Relaxed structures: LaOI on BiOBr

In the stack, the two sheets are strained by up to about 3% to share a cell.

The stack (Bi18Br18I16La16O34), relaxed in r2SCAN+rVV10:
102
Lattice="11.7 0 0 0 11.7 0 0 0 29.5169" pbc="T T F"
Br 0 1.948 7.003
Br 3.9 1.95 7
Br 7.799 1.95 7
Br 0 5.85 7.002
Br 3.902 5.85 7.003
Br 7.798 5.85 7.003
Br 0 9.752 7.003
Br 3.9 9.751 7
Br 7.799 9.751 7
Bi 1.95 0 8.595
Bi 5.85 0.001 8.596
Bi 9.749 0.001 8.595
Bi 1.95 3.9 8.594
Bi 5.85 3.899 8.595
Bi 9.749 3.899 8.595
Bi 1.95 7.801 8.595
Bi 5.85 7.801 8.595
Bi 9.749 7.801 8.594
O 5.848 1.95 9.849
O 9.75 1.951 9.847
O 3.898 3.899 9.85
O 7.801 3.9 9.846
O 1.95 5.849 9.849
O 3.9 7.801 9.847
O 11.698 7.8 9.849
O 9.748 9.749 9.85
O 1.951 9.75 9.846
O 7.8 11.698 9.849
O 0 0.001 9.851
O 3.9 0.001 9.85
O 1.951 1.952 9.85
O 0.001 3.9 9.85
O 5.85 5.851 9.851
O 9.75 5.851 9.85
O 7.801 7.802 9.85
O 5.851 9.75 9.85
Bi 3.902 1.949 11.101
Bi 7.8 1.951 11.112
Bi 11.697 1.95 11.102
Bi 7.8 5.848 11.102
Bi 0 5.851 11.102
Bi 3.899 5.852 11.103
Bi 0.001 9.75 11.104
Bi 3.899 9.75 11.107
Bi 7.799 9.753 11.101
Br 5.855 0.007 12.696
Br 9.745 0.011 12.693
Br 1.949 3.906 12.717
Br 5.863 3.894 12.687
Br 9.737 3.89 12.674
Br 1.954 7.808 12.652
Br 5.839 7.8 12.706
Br 9.757 7.799 12.714
Br 1.95 11.687 12.701
I 1.77 1.639 16.341
I 7.624 1.636 16.315
I 4.686 4.565 16.347
I 7.626 7.479 16.338
I 4.689 10.4 16.33
I 10.555 10.398 16.339
I 10.559 4.567 16.359
I 1.768 7.476 16.383
La 4.695 1.634 18.238
La 10.549 1.633 18.238
La 1.772 4.558 18.239
La 7.623 4.558 18.238
La 4.696 7.482 18.238
La 10.548 7.482 18.239
La 1.772 10.407 18.238
La 7.622 10.406 18.237
O 0.311 0.169 19.43
O 3.237 0.169 19.429
O 6.162 0.17 19.426
O 9.086 0.17 19.427
O 0.311 3.092 19.431
O 3.237 3.093 19.431
O 6.162 3.093 19.428
O 9.085 3.093 19.428
O 0.311 6.018 19.435
O 3.238 6.019 19.433
O 6.162 6.019 19.43
O 9.085 6.019 19.431
O 0.311 8.946 19.433
O 3.237 8.945 19.432
O 6.162 8.945 19.429
O 9.085 8.945 19.43
La 1.772 1.632 20.623
La 7.623 1.631 20.622
La 4.697 4.558 20.623
La 10.548 4.557 20.622
La 1.773 7.482 20.622
La 7.623 7.482 20.623
La 4.697 10.407 20.623
La 10.548 10.407 20.623
I 4.698 1.633 22.519
I 10.547 1.632 22.519
I 1.772 4.557 22.52
I 7.622 4.557 22.519
I 4.698 7.483 22.519
I 10.547 7.483 22.519
I 1.772 10.408 22.519
I 7.622 10.408 22.519
